Relaxed crystal structures

ScCoB2 (Pnma), relaxed in r2SCAN:
{"group": "Pnma", "cell": {"a": 5.495, "b": 5.045, "c": 5.781}, "sites": [["Sc", "4c", 0.0032, 0.25, 0.1623], ["Co", "4c", 0.1807, 0.25, 0.6723], ["B", "8d", 0.1381, 0.5831, 0.4601]]}

ScFeB2 (Pnma), no spin, relaxed in r2SCAN:
{"group": "Pnma", "cell": {"a": 5.468, "b": 4.991, "c": 5.86}, "sites": [["Sc", "4c", 0.0027, 0.25, 0.1644], ["Fe", "4c", 0.1748, 0.25, 0.6768], ["B", "8d", 0.1416, 0.5771, 0.4566]]}
